Relaxed structures from a DFT study of interstitial H near the interface of Si3N4 on the polar faces of GaN

They can include metastable forms and reference structures, such as a clean host or a free molecule. Learned potentials proposed many of the starting structures, and made any amorphous part.

A periodic cell (Ga75H22N146Si50, charge -1), relaxed in r2SCAN:
293
Lattice="11.4786 0 0 -0.4415 11.4701 0 -0.2932 -0.2245 23.9293" pbc="T T T"
H 9.952 0.906 0.117
H 7.491 10.202 0.083
N 0.003 6.637 0.555
N 9.176 4.358 0.677
N 3.808 2.713 0.841
N 0.732 3.552 0.796
N 6.108 4.966 0.789
N 4.301 11.065 0.779
N 1.786 0.378 0.943
N 6.931 1.94 0.886
N 3.025 5.758 0.892
N 5.223 8.052 0.922
N 2.123 8.838 0.863
N 8.276 7.321 0.958
N 10.444 9.705 0.95
N 7.397 10.339 1.08
Ga 0.427 1.607 1.191
Ga 6.513 0.216 1.45
Ga 5.658 3.164 1.444
Ga 10.905 4.833 1.415
Ga 4.721 6.237 1.439
Ga 1.747 7.011 1.383
Ga 10.1 7.861 1.376
Ga 0.795 10.171 1.437
Ga 3.43 0.895 1.508
Ga 8.702 2.229 1.468
Ga 2.534 4.063 1.465
Ga 7.851 5.499 1.472
Ga 3.877 9.325 1.5
Ga 6.961 8.567 1.598
Ga 9.118 11.063 1.628
N 0.306 1.705 3.293
N 10.93 4.804 3.347
N 6.506 0.16 3.435
N 5.611 3.25 3.41
N 2.526 3.977 3.415
N 7.845 5.532 3.402
N 4.779 6.292 3.411
N 1.662 7.069 3.375
N 10.076 7.818 3.351
N 3.878 9.346 3.428
N 0.782 10.096 3.417
N 3.469 0.94 3.456
N 8.721 2.502 3.455
N 6.961 8.579 3.506
N 9.169 10.877 3.55
Ga 1.646 0.442 3.968
Ga 6.946 1.967 4.023
Ga 0.756 3.463 3.981
Ga 9.176 4.264 4.03
Ga 6.077 5.013 4.042
Ga 2.986 5.779 3.991
Ga -0.083 6.568 4.026
Ga 8.322 7.312 4.041
Ga 2.094 8.842 4.043
Ga 10.066 1.228 4.052
Ga 3.863 2.729 4.058
Ga 5.188 8.057 4.079
Ga 10.515 9.599 4.054
Ga 7.39 10.385 4.1
Ga 4.32 11.134 4.087
N 1.661 0.447 5.97
N 10.075 1.216 6.022
N 6.962 1.966 5.994
N 3.871 2.735 6.009
N 0.78 3.49 5.957
N 9.191 4.274 5.984
N 6.091 5.02 5.989
N 2.994 5.787 5.963
N -0.089 6.562 5.982
N 8.319 7.331 5.989
N 5.197 8.078 6.017
N 2.11 8.859 5.995
N 10.516 9.619 6.008
N 7.408 10.393 6.041
N 4.313 11.142 6.034
Ga 6.52 0.193 6.65
Ga 3.414 0.953 6.632
Ga 0.362 1.719 6.648
Ga 8.733 2.483 6.606
Ga 5.64 3.236 6.622
Ga 2.541 4.01 6.61
Ga 10.962 4.771 6.608
Ga 7.858 5.544 6.591
Ga 4.754 6.282 6.613
Ga 1.687 7.07 6.603
Ga 10.082 7.851 6.632
Ga 6.974 8.599 6.612
Ga 3.87 9.355 6.634
Ga 0.795 10.143 6.641
Ga 9.192 10.895 6.632
N 7.859 5.561 8.528
N 1.7 7.08 8.547
N 6.523 0.188 8.605
N 3.426 0.961 8.595
N 0.376 1.723 8.624
N 8.738 2.494 8.565
N 5.644 3.235 8.572
N 2.555 4.013 8.574
N 10.98 4.782 8.564
N 4.769 6.282 8.563
N 10.093 7.891 8.581
N 6.979 8.614 8.553
N 3.876 9.35 8.573
N 0.806 10.146 8.617
N 9.197 10.901 8.598
Ga 9.189 4.298 9.138
Ga 8.319 7.346 9.143
Ga 10.069 1.223 9.205
Ga 6.973 1.977 9.205
Ga 3.875 2.745 9.23
Ga 6.11 5.014 9.173
Ga 2.995 5.793 9.207
Ga -0.066 6.591 9.153
Ga 5.216 8.075 9.155
Ga 2.119 8.85 9.23
Ga 7.427 10.39 9.203
Ga 4.293 11.136 9.197
Ga 1.691 0.439 9.304
Ga 0.817 3.508 9.261
Ga 10.532 9.674 9.293
N 10.054 1.248 11.146
N 9.19 4.35 11.062
N 6.133 4.988 11.123
N -0.063 6.635 11.072
N 8.339 7.378 11.055
N 5.24 8.051 11.088
N 4.262 11.095 11.133
N 6.981 1.965 11.17
N 3.884 2.758 11.186
N 2.999 5.803 11.151
N 2.141 8.827 11.183
N 7.421 10.397 11.17
N 1.707 0.433 11.289
N 0.82 3.53 11.259
N 10.549 9.745 11.327
Ga 6.467 0.158 11.718
Ga 8.763 2.572 11.694
Ga 10.952 4.87 11.662
Ga 7.862 5.627 11.729
Ga 4.79 6.259 11.707
Ga 10.088 7.9 11.736
Ga 6.993 8.592 11.708
Ga 5.657 3.221 11.779
Ga 1.672 7.05 11.822
Ga 3.923 9.284 11.759
Ga 3.48 0.968 11.885
Ga 0.338 1.716 11.866
Ga 2.598 4.057 11.932
Ga 9.121 11.003 11.872
Ga 0.927 10.101 12.006
H 0.18 1.547 13.404
H 3.771 1.138 13.459
N 8.933 2.973 13.54
N 6.107 0.009 13.551
N 10.793 5.21 13.594
N 8.082 5.791 13.645
N 5.026 6.121 13.596
N 10.005 7.828 13.632
N 6.995 8.3 13.597
N 1.41 7.127 13.746
N 4.076 8.684 13.743
N 2.963 4.302 13.798
N 9.03 0.004 13.92
N 5.59 3.15 13.864
N 1.615 9.812 13.925
H -0.011 4.55 14.009
H 6.565 3.4 14.071
Si 9.149 4.585 14.088
H 4.271 9.624 14.123
Si 8.409 7.435 14.152
Si 5.511 7.624 14.195
Si 4.572 4.67 14.348
Si -0.212 6.847 14.268
H 0.474 2.702 14.439
Si 2.404 8.333 14.477
H 9.34 10.98 14.46
Si 5.615 1.348 14.572
Si 6.97 11.186 14.613
Si 8.845 1.728 14.687
N 0.578 3.421 15.16
Si 0.952 10.615 15.203
N 7.273 1.388 15.27
Si 2.198 3.938 15.273
N 1.578 0.825 15.435
N 10.72 10.658 15.58
N 10.129 1.855 15.846
N 3.402 2.777 15.84
N 9.206 4.331 15.755
N 4.676 0.489 15.898
N 5.707 7.67 15.904
N 8.48 7.878 15.854
N 6.603 10.193 15.924
N -0.375 6.805 16.012
N 4.739 4.874 16.07
Si -0.057 0.826 16.17
Si 10.63 3.477 16.17
N 2.822 8.052 16.166
Si 3.049 1.211 16.254
H 9.053 5.128 16.361
N 1.977 5.281 16.406
Si 7.05 8.608 16.441
Si 9.82 7.606 16.892
Si 4.394 7.958 16.901
N 1.316 10.055 16.851
Si 5.286 10.894 16.916
Si 4.582 3.384 16.962
H 6.46 2.087 17.051
Si 3.481 5.433 17.194
Si 0.519 5.78 17.156
Si -0.345 10.224 17.218
N 4.255 9.608 17.514
N 11.087 4.251 17.598
Si 2.521 9.194 17.588
N 5.74 2.409 17.703
N -0.108 0.356 17.872
N 2.603 1.401 17.891
H 6.82 6.093 17.86
N 10.333 8.952 17.896
N 9.407 6.472 18.093
N 4.092 6.732 18.101
N 7.091 8.797 18.146
N 6.851 0.159 18.154
N 3.557 4.045 18.184
H 2.083 0.655 18.327
H 8.714 2.23 18.435
N 0.616 6.785 18.584
Si 7.937 6.047 18.817
N 9.599 2.258 18.933
Si 2.734 2.776 18.904
Si 7.382 10.402 18.855
Si 10.051 3.939 19.022
Si 5.911 1.323 19.147
Si 10.367 0.758 19.216
N 2.115 8.888 19.318
N 8.36 4.482 19.356
Si 10.578 6.554 19.381
N 9.005 10.731 19.383
Si 10.127 9.355 19.6
Si 6.52 8.175 19.724
Si 4.294 6.32 19.831
N 5.007 -0.043 19.943
N 1.39 3.116 19.926
Si 1.612 7.313 19.941
N 3.892 2.299 20.061
N 10.944 5.007 20.056
N 5.432 4.936 20.179
N 2.583 5.917 20.271
N 7.512 6.917 20.265
N 9.904 7.837 20.299
N 4.911 7.968 20.268
N 6.67 9.803 20.304
N 6.431 2.509 20.378
N 2.181 0.361 20.454
Si 7.118 4.09 20.452
Si 1.15 4.708 20.607
N -0.017 9.953 20.559
Si 1.728 10.109 20.56
Si 3.805 0.755 20.789
N 11.038 1.075 20.807
Si 4.911 3.393 20.765
Si 4.802 9.778 20.799
Si 1.171 1.664 20.942
H -0.376 10.78 21.045
Si 8.712 7.451 21.487
H 0.153 8.264 21.519
N 0.696 7.402 21.555
N 3.146 9.913 21.657
H 7.586 1.028 21.911
Si 7.275 10.192 21.904
N 8.39 0.396 21.971
Si 9.919 1.318 22.147
N 7.339 4.346 22.187
N 0.778 4.861 22.315
N 8.224 8.842 22.319
N 10.099 3.107 22.381
N 4.491 3.647 22.412
N 9.535 6.076 22.359
N 5.542 10.205 22.387
N 4.073 0.959 22.469
N 1.649 2.308 22.484
H 5.449 6.126 22.604
Si -0.176 6.262 22.658
Si 8.954 4.405 22.837
Si 3.397 2.409 23.048
Si 0.342 3.362 22.997
Si 5.763 4.728 22.97
Si 4.053 10.845 22.96
N 10.569 0.715 23.593
H 4.982 7.878 23.833
H 1.871 8.627 23.77
H 7.933 7.226 23.875
H 10.036 9.596 23.869

A periodic cell (Ga75H22N146Si50, net moment 1 μB), relaxed in r2SCAN:
293
Lattice="11.4786 0 0 -0.4415 11.4701 0 -0.2932 -0.2245 23.9293" pbc="T T T"
H 7.257 10.404 0.054
N 0.015 6.642 0.542
N 10.02 1.303 0.722
N 9.167 4.407 0.7
N 6.933 1.994 0.841
N 3.806 2.732 0.828
N 0.755 3.575 0.843
N 6.109 4.995 0.761
N 2.131 8.887 0.829
N 10.48 9.673 0.819
N 4.269 11.107 0.784
N 3.036 5.795 0.873
N 8.274 7.374 0.923
N 5.233 8.098 0.892
N 1.62 0.492 1.046
N 7.383 10.428 1.054
Ga 8.671 2.518 1.332
Ga 10.1 7.853 1.342
Ga 5.655 3.205 1.427
Ga 10.929 4.887 1.416
Ga 7.832 5.576 1.448
Ga 4.736 6.278 1.408
Ga 1.757 7.041 1.367
Ga 0.774 10.14 1.413
Ga 9.179 11.027 1.418
Ga 6.504 0.3 1.478
Ga 3.418 0.949 1.48
Ga 0.243 1.776 1.456
Ga 2.554 4.104 1.466
Ga 3.891 9.353 1.497
Ga 6.971 8.635 1.557
N 10.944 4.845 3.345
N 10.086 7.865 3.313
N 6.501 0.216 3.431
N 3.441 0.966 3.413
N 0.333 1.762 3.404
N 8.742 2.538 3.352
N 5.615 3.285 3.388
N 2.545 4.023 3.413
N 7.852 5.571 3.377
N 4.793 6.336 3.383
N 1.669 7.112 3.353
N 3.883 9.382 3.415
N 0.789 10.155 3.365
N 9.186 10.945 3.382
N 6.975 8.63 3.467
Ga 1.656 0.474 4.034
Ga 10.043 1.26 4.035
Ga 6.971 2.021 3.998
Ga 3.871 2.765 4.048
Ga 0.783 3.544 4.027
Ga 9.182 4.296 4.008
Ga 6.082 5.054 4.027
Ga 3.006 5.828 3.985
Ga -0.077 6.617 4.019
Ga 8.327 7.354 4.017
Ga 2.103 8.877 4.03
Ga 10.498 9.657 4.004
Ga 7.418 10.438 4.041
Ga 5.208 8.098 4.061
Ga 4.32 11.169 4.074
N 3.005 5.821 5.949
N 1.67 0.471 5.986
N 10.074 1.242 5.991
N 6.979 2.002 5.962
N 3.879 2.757 5.992
N 0.792 3.529 5.975
N 9.198 4.299 5.957
N 6.098 5.05 5.968
N -0.082 6.598 5.966
N 8.326 7.363 5.96
N 5.207 8.112 5.995
N 2.111 8.893 5.973
N 10.518 9.66 5.956
N 7.429 10.428 5.986
N 4.318 11.175 6.011
Ga 6.537 0.223 6.621
Ga 3.43 0.981 6.645
Ga 0.361 1.75 6.647
Ga 8.74 2.514 6.604
Ga 5.652 3.264 6.609
Ga 2.56 4.043 6.616
Ga 10.962 4.808 6.608
Ga 7.866 5.574 6.576
Ga 4.767 6.316 6.607
Ga 1.695 7.099 6.598
Ga 10.086 7.889 6.612
Ga 6.986 8.636 6.59
Ga 3.877 9.384 6.622
Ga 0.793 10.162 6.645
Ga 9.197 10.924 6.626
N 7.869 5.58 8.509
N 1.709 7.1 8.537
N 6.988 8.636 8.529
N 6.534 0.205 8.576
N 3.435 0.979 8.592
N 0.381 1.741 8.613
N 8.747 2.511 8.552
N 5.653 3.252 8.555
N 2.568 4.032 8.569
N 10.985 4.803 8.555
N 4.779 6.302 8.551
N 10.1 7.915 8.559
N 3.883 9.369 8.557
N 0.809 10.16 8.607
N 9.206 10.919 8.582
Ga 9.195 4.316 9.136
Ga -0.061 6.614 9.148
Ga 8.326 7.366 9.133
Ga 5.226 8.094 9.149
Ga 10.076 1.239 9.205
Ga 6.981 1.991 9.197
Ga 3.888 2.763 9.231
Ga 6.12 5.031 9.167
Ga 3.006 5.814 9.206
Ga 2.128 8.868 9.231
Ga 7.434 10.407 9.197
Ga 4.307 11.151 9.192
Ga 1.698 0.454 9.301
Ga 0.826 3.527 9.256
Ga 10.537 9.69 9.298
N 8.347 7.385 11.044
N 10.061 1.251 11.14
N 9.197 4.353 11.056
N 6.142 4.993 11.113
N 3.007 5.81 11.147
N -0.058 6.643 11.063
N 5.248 8.057 11.081
N 4.274 11.1 11.124
N 6.989 1.968 11.158
N 3.894 2.764 11.18
N 0.829 3.536 11.249
N 2.15 8.836 11.181
N 7.429 10.402 11.159
N 1.715 0.436 11.278
N 10.555 9.75 11.324
Ga 6.476 0.162 11.72
Ga 8.77 2.575 11.693
Ga 10.96 4.876 11.658
Ga 7.87 5.631 11.726
Ga 4.799 6.262 11.708
Ga 10.095 7.905 11.739
Ga 7.002 8.596 11.709
Ga 5.668 3.224 11.78
Ga 1.678 7.056 11.82
Ga 3.934 9.289 11.762
Ga 3.488 0.971 11.879
Ga 0.347 1.72 11.861
Ga 2.607 4.061 11.931
Ga 9.126 11.008 11.876
Ga 0.935 10.106 12.013
H 0.195 1.531 13.395
H 3.765 1.123 13.451
N 8.939 2.958 13.54
N 6.116 -0.007 13.55
N 10.802 5.198 13.587
N 8.091 5.78 13.64
N 5.033 6.108 13.597
N 10.013 7.818 13.634
N 7.002 8.289 13.596
N 1.418 7.115 13.741
N 4.08 8.676 13.745
N 2.978 4.282 13.796
N 9.038 -0.014 13.918
N 5.602 3.133 13.861
N 1.609 9.8 13.936
H -0.002 4.535 14.001
H 6.578 3.38 14.071
Si 9.157 4.572 14.085
H 4.276 9.613 14.13
Si 8.416 7.422 14.155
Si 5.517 7.612 14.198
Si 4.585 4.652 14.349
Si -0.203 6.833 14.267
H 0.484 2.67 14.435
Si 2.408 8.32 14.48
H 9.345 10.963 14.463
Si 5.623 1.327 14.58
Si 6.977 11.163 14.617
Si 8.851 1.711 14.69
N 0.586 3.402 15.143
Si 0.936 10.586 15.223
N 7.28 1.366 15.276
Si 2.208 3.908 15.267
N 1.562 0.796 15.46
N 10.707 10.625 15.611
N 9.222 4.315 15.75
N 3.406 2.74 15.838
N 4.681 0.456 15.901
N 10.134 1.832 15.851
N 5.713 7.647 15.907
N 8.486 7.853 15.861
N 6.611 10.168 15.93
N -0.363 6.782 16.013
N 4.749 4.836 16.075
Si -0.072 0.79 16.209
Si 10.644 3.451 16.159
N 2.826 8.027 16.169
Si 3.047 1.176 16.258
H 9.074 5.108 16.361
N 1.99 5.25 16.402
Si 7.057 8.582 16.45
Si 9.828 7.575 16.896
Si 4.397 7.926 16.905
N 1.308 10.018 16.869
Si 5.291 10.861 16.923
Si 4.589 3.342 16.964
H 6.468 2.047 17.065
Si 0.531 5.747 17.149
Si 3.49 5.392 17.197
Si -0.353 10.189 17.248
N 4.259 9.576 17.524
N -0.374 4.212 17.594
Si 2.524 9.163 17.594
N 5.741 2.362 17.712
H 6.833 6.035 17.827
N -0.124 0.314 17.911
N 2.603 1.357 17.899
N 10.329 8.91 17.92
N 9.419 6.425 18.087
N 4.098 6.694 18.105
N 6.855 0.11 18.178
N 3.561 4.003 18.188
N 7.092 8.76 18.16
H 2.04 0.626 18.308
H 8.733 2.178 18.418
N 0.627 6.737 18.59
Si 7.944 5.985 18.79
N 9.606 2.213 18.937
Si 2.744 2.727 18.911
Si 7.387 10.358 18.887
Si 10.066 3.882 19.012
Si 5.916 1.275 19.16
Si 10.362 0.724 19.286
N 8.376 4.43 19.342
N 2.126 8.844 19.332
Si 10.588 6.496 19.375
N 9.002 10.682 19.438
Si 10.127 9.302 19.626
Si 6.53 8.117 19.727
Si 4.304 6.269 19.83
Si 1.626 7.265 19.939
N 5.017 -0.105 19.973
N 1.416 3.06 19.959
N 3.918 2.244 20.052
N 10.956 4.946 20.061
N 5.455 4.887 20.176
N 7.518 6.844 20.244
N 2.593 5.866 20.278
N 9.917 7.768 20.313
N 4.921 7.915 20.283
N 6.686 9.736 20.342
N 6.448 2.456 20.383
Si 7.149 4.023 20.444
N 2.181 0.315 20.477
Si 1.164 4.654 20.61
N -0.02 9.906 20.586
Si 1.728 10.062 20.571
Si 3.807 0.709 20.789
Si 4.935 3.346 20.752
Si 4.811 9.717 20.818
N 11.014 1.04 20.868
Si 1.142 1.606 20.96
H -0.365 10.788 20.994
Si 8.718 7.327 21.47
H 0.161 8.208 21.525
N 0.714 7.35 21.563
N 3.148 9.867 21.685
Si 7.302 10.04 21.955
N 8.481 0.169 22.218
N 7.376 4.277 22.187
N 0.793 4.796 22.325
N 9.568 5.962 22.348
H 7.702 0.811 22.39
N 4.509 3.623 22.4
N 8.213 8.669 22.356
N 5.55 10.124 22.428
N 4.082 0.93 22.473
Si 10.003 1.061 22.525
N 1.66 2.236 22.525
N 10.162 2.929 22.574
H 5.505 6.109 22.552
Si -0.154 6.205 22.642
Si 8.99 4.317 22.848
Si 5.791 4.711 22.934
H 11.108 0.17 23.014
Si 3.418 2.396 23.029
Si 0.374 3.309 23.037
Si 4.067 10.818 22.956
H 1.896 8.651 23.735
H 10.095 9.461 23.728
H 7.932 7.33 23.841
H 4.984 7.935 23.802

A periodic cell (Ga75H22N146Si50, charge +1), relaxed in r2SCAN:
293
Lattice="11.4786 0 0 -0.4415 11.4701 0 -0.2932 -0.2245 23.9293" pbc="T T T"
H 7.263 10.4 0.058
N 0.017 6.635 0.545
N 10.037 1.293 0.687
N 9.174 4.399 0.696
N 6.94 1.989 0.85
N 3.81 2.725 0.832
N 0.758 3.563 0.845
N 6.112 4.989 0.764
N 2.132 8.88 0.84
N 10.49 9.665 0.829
N 4.27 11.104 0.787
N 1.629 0.474 0.943
N 3.036 5.789 0.894
N 8.281 7.367 0.929
N 5.237 8.094 0.895
N 7.386 10.424 1.057
Ga 8.677 2.515 1.337
Ga 0.312 1.719 1.444
Ga 5.65 3.196 1.434
Ga 10.937 4.874 1.424
Ga 4.745 6.278 1.416
Ga 1.754 7.049 1.38
Ga 10.107 7.853 1.357
Ga 0.793 10.184 1.411
Ga 9.188 11.003 1.424
Ga 6.497 0.29 1.482
Ga 3.362 0.924 1.472
Ga 2.557 4.087 1.475
Ga 7.835 5.571 1.456
Ga 3.89 9.351 1.503
Ga 6.974 8.629 1.562
N 8.75 2.527 3.341
N 10.947 4.84 3.347
N 10.089 7.857 3.321
N 6.505 0.21 3.432
N 3.447 0.961 3.417
N 0.331 1.758 3.399
N 5.621 3.278 3.389
N 2.548 4.017 3.416
N 7.855 5.563 3.379
N 4.794 6.329 3.383
N 1.673 7.102 3.358
N 3.886 9.376 3.419
N 0.792 10.141 3.378
N 9.191 10.943 3.378
N 6.979 8.624 3.469
Ga 1.659 0.464 4.022
Ga 10.054 1.254 4.037
Ga 6.974 2.011 3.998
Ga 3.874 2.75 4.048
Ga 0.784 3.532 4.027
Ga 9.187 4.289 4.008
Ga 6.085 5.046 4.029
Ga 3.008 5.821 3.993
Ga -0.073 6.61 4.024
Ga 8.33 7.348 4.022
Ga 2.103 8.874 4.033
Ga 10.508 9.651 4.007
Ga 7.422 10.433 4.041
Ga 5.21 8.095 4.064
Ga 4.319 11.167 4.074
N 1.673 0.467 5.984
N 10.076 1.238 5.992
N 6.984 1.998 5.961
N 3.882 2.753 5.993
N 0.796 3.524 5.975
N 9.201 4.292 5.955
N 6.1 5.045 5.969
N 3.008 5.815 5.954
N -0.079 6.592 5.97
N 8.329 7.356 5.963
N 5.211 8.106 5.996
N 2.114 8.886 5.978
N 10.518 9.655 5.96
N 7.433 10.423 5.985
N 4.322 11.171 6.013
Ga 6.54 0.218 6.619
Ga 3.43 0.976 6.641
Ga 0.366 1.744 6.644
Ga 8.744 2.509 6.605
Ga 5.655 3.259 6.608
Ga 2.563 4.037 6.616
Ga 10.965 4.802 6.608
Ga 7.869 5.568 6.575
Ga 4.77 6.312 6.608
Ga 1.698 7.095 6.601
Ga 10.089 7.884 6.613
Ga 6.989 8.631 6.588
Ga 3.88 9.379 6.621
Ga 0.796 10.159 6.641
Ga 9.2 10.919 6.626
N 7.871 5.577 8.51
N 1.711 7.096 8.541
N 6.99 8.633 8.529
N 6.537 0.202 8.575
N 3.438 0.977 8.592
N 0.384 1.738 8.614
N 8.75 2.508 8.554
N 5.656 3.249 8.556
N 2.571 4.029 8.571
N 10.986 4.8 8.556
N 4.781 6.299 8.554
N 10.102 7.911 8.56
N 3.886 9.365 8.558
N 0.812 10.158 8.608
N 9.208 10.917 8.583
Ga 9.197 4.313 9.135
Ga -0.059 6.611 9.146
Ga 8.329 7.363 9.13
Ga 5.23 8.092 9.146
Ga 10.079 1.237 9.203
Ga 6.984 1.987 9.193
Ga 3.89 2.76 9.226
Ga 6.122 5.028 9.163
Ga 3.008 5.81 9.203
Ga 2.13 8.865 9.226
Ga 7.437 10.404 9.192
Ga 4.31 11.149 9.185
Ga 1.7 0.453 9.298
Ga 0.827 3.524 9.252
Ga 10.539 9.687 9.291
N 8.348 7.384 11.044
N 10.064 1.252 11.141
N 9.198 4.352 11.056
N 6.144 4.993 11.114
N -0.057 6.643 11.065
N 5.251 8.055 11.082
N 4.275 11.099 11.121
N 6.991 1.965 11.159
N 3.896 2.763 11.183
N 3.01 5.808 11.152
N 2.151 8.834 11.179
N 7.433 10.399 11.156
N 1.719 0.438 11.283
N 0.831 3.537 11.251
N 10.557 9.749 11.322
Ga 6.48 0.157 11.71
Ga 8.772 2.574 11.69
Ga 10.96 4.875 11.653
Ga 7.873 5.631 11.721
Ga 4.803 6.262 11.701
Ga 10.095 7.905 11.734
Ga 7.004 8.597 11.705
Ga 5.673 3.224 11.77
Ga 1.678 7.056 11.813
Ga 3.935 9.288 11.752
Ga 3.495 0.969 11.872
Ga 0.348 1.721 11.86
Ga 2.609 4.059 11.916
Ga 9.129 11.007 11.867
Ga 0.933 10.105 11.999
H 0.193 1.546 13.398
N 6.117 -0.021 13.543
H 3.804 1.134 13.453
N 8.933 2.961 13.54
N 10.797 5.201 13.588
N 8.087 5.784 13.641
N 5.032 6.109 13.598
N 10.012 7.82 13.633
N 7.001 8.294 13.599
N 1.421 7.107 13.743
N 4.079 8.673 13.745
N 2.985 4.284 13.805
N 9.037 -0.012 13.916
N 5.603 3.135 13.864
N 1.607 9.792 13.932
H -0.008 4.537 13.998
H 6.582 3.375 14.07
Si 9.153 4.574 14.083
H 4.275 9.615 14.122
Si 8.415 7.426 14.153
Si 5.517 7.618 14.197
Si -0.206 6.833 14.264
H 0.481 2.684 14.431
Si 4.604 4.651 14.352
Si 2.41 8.319 14.474
H 9.345 10.963 14.455
Si 5.621 1.32 14.556
Si 6.978 11.161 14.609
Si 8.846 1.71 14.684
N 0.582 3.409 15.149
Si 0.936 10.585 15.213
N 7.273 1.363 15.266
Si 2.195 3.926 15.276
N 1.564 0.796 15.449
N 10.706 10.629 15.602
N 10.131 1.836 15.846
N 3.389 2.759 15.844
N 9.218 4.322 15.751
N 4.677 0.467 15.892
N 5.713 7.649 15.909
N 8.486 7.856 15.863
N 6.608 10.172 15.93
N -0.363 6.79 16.015
N 4.756 4.842 16.078
Si -0.073 0.797 16.192
Si 3.046 1.179 16.244
Si 10.634 3.455 16.16
N 2.826 8.029 16.171
H 9.066 5.119 16.355
N 1.992 5.264 16.408
Si 7.056 8.587 16.448
Si 9.827 7.582 16.896
Si 4.398 7.933 16.905
N 1.305 10.021 16.862
Si 5.29 10.871 16.913
Si 4.595 3.351 16.961
H 6.469 2.05 17.061
Si 0.527 5.758 17.15
Si 3.496 5.403 17.198
Si -0.353 10.197 17.237
N 4.252 9.586 17.517
N -0.372 4.223 17.593
Si 2.519 9.17 17.593
N 5.735 2.36 17.705
H 6.837 6.043 17.831
N -0.117 0.323 17.899
N 2.603 1.363 17.888
N 10.326 8.924 17.921
N 9.424 6.44 18.1
N 4.099 6.703 18.108
N 6.846 0.118 18.175
N 3.563 4.008 18.185
N 7.093 8.769 18.161
H 2.013 0.643 18.28
H 8.662 2.191 18.625
N 0.629 6.748 18.592
Si 7.948 5.99 18.793
N 9.627 2.227 18.934
Si 2.747 2.729 18.903
Si 7.376 10.37 18.886
Si 10.072 3.897 19.006
Si 5.899 1.276 19.156
Si 10.376 0.728 19.273
N 8.38 4.434 19.345
N 2.109 8.859 19.333
Si 10.595 6.509 19.383
N 8.998 10.704 19.432
Si 10.11 9.325 19.615
Si 6.531 8.131 19.728
Si 4.308 6.277 19.832
Si 1.627 7.274 19.939
N 5.009 -0.106 19.967
N 3.925 2.245 20.041
N 1.42 3.069 19.953
N 10.963 4.957 20.061
N 5.459 4.892 20.17
N 7.528 6.859 20.246
N 2.595 5.875 20.282
N 9.912 7.791 20.317
N 4.923 7.92 20.283
N 6.686 9.748 20.343
N 6.448 2.461 20.371
Si 7.147 4.032 20.444
N 2.179 0.325 20.473
Si 1.169 4.663 20.615
N -0.038 9.929 20.591
Si 1.728 10.076 20.577
Si 3.808 0.712 20.792
Si 4.934 3.35 20.753
Si 4.802 9.719 20.821
N 11.014 1.076 20.866
Si 1.156 1.623 20.964
H -0.408 10.734 21.11
Si 8.714 7.339 21.488
H 0.148 8.209 21.527
N 0.696 7.351 21.553
N 3.136 9.871 21.683
Si 7.279 10.048 21.966
N 8.433 0.188 22.231
N 7.374 4.279 22.184
H 7.644 0.838 22.299
N 0.785 4.798 22.325
N 9.566 5.97 22.346
N 4.511 3.623 22.399
N 8.209 8.686 22.36
N 5.533 10.117 22.426
N 4.092 0.933 22.468
N 1.677 2.26 22.509
N 10.159 2.916 22.585
H 5.504 6.105 22.552
Si 9.93 1.054 22.66
Si -0.158 6.206 22.659
H 11.039 0.077 22.938
Si 8.984 4.326 22.851
Si 5.789 4.71 22.944
Si 3.424 2.392 23.04
Si 0.386 3.306 23.046
Si 4.056 10.818 22.968
H 1.897 8.654 23.748
H 10.111 9.455 23.739
H 7.936 7.317 23.848
H 4.986 7.932 23.805
